Relaxed crystal structures

HgRh2O4 (Fd-3m), relaxed in r2SCAN:
{"group": "Fd-3m", "origin": 2, "cell": {"a": 8.866}, "sites": [["Hg", "8a", 0.125, 0.125, 0.125], ["Rh", "16d", 0.5, 0.5, 0.5], ["O", "32e", 0.2707, 0.2707, 0.2707]]}

HgCo2O4 (Fd-3m), relaxed in r2SCAN:
{"group": "Fd-3m", "origin": 2, "cell": {"a": 8.413}, "sites": [["Hg", "8a", 0.125, 0.125, 0.125], ["Co", "16d", 0.5, 0.5, 0.5], ["O", "32e", 0.2731, 0.2731, 0.2731]]}

Mg2NiH4 (Fd-3m), no spin, relaxed in r2SCAN:
{"group": "Fd-3m", "origin": 2, "cell": {"a": 7.997}, "sites": [["Ni", "8a", 0.125, 0.125, 0.125], ["Mg", "16d", 0.5, 0.5, 0.5], ["H", "32e", 0.2456, 0.2456, 0.2456]]}

HgIr2O4 (Fd-3m), relaxed in r2SCAN:
{"group": "Fd-3m", "origin": 2, "cell": {"a": 8.986}, "sites": [["Hg", "8a", 0.125, 0.125, 0.125], ["Ir", "16d", 0.5, 0.5, 0.5], ["O", "32e", 0.2726, 0.2726, 0.2726]]}

PbIr2S4 (Fd-3m), no spin, relaxed in r2SCAN:
{"group": "Fd-3m", "origin": 2, "cell": {"a": 10.588}, "sites": [["Pb", "8a", 0.125, 0.125, 0.125], ["Ir", "16d", 0.5, 0.5, 0.5], ["S", "32e", 0.2751, 0.2751, 0.2751]]}

Lu2SnS4 (Fd-3m), relaxed in r2SCAN:
{"group": "Fd-3m", "origin": 2, "cell": {"a": 11.365}, "sites": [["Sn", "8a", 0.125, 0.125, 0.125], ["Lu", "16d", 0.5, 0.5, 0.5], ["S", "32e", 0.2638, 0.2638, 0.2638]]}

In2SnS4 (Fd-3m), relaxed in r2SCAN:
{"group": "Fd-3m", "origin": 2, "cell": {"a": 11.287}, "sites": [["Sn", "8a", 0.125, 0.125, 0.125], ["In", "16d", 0.5, 0.5, 0.5], ["S", "32e", 0.2651, 0.2651, 0.2651]]}
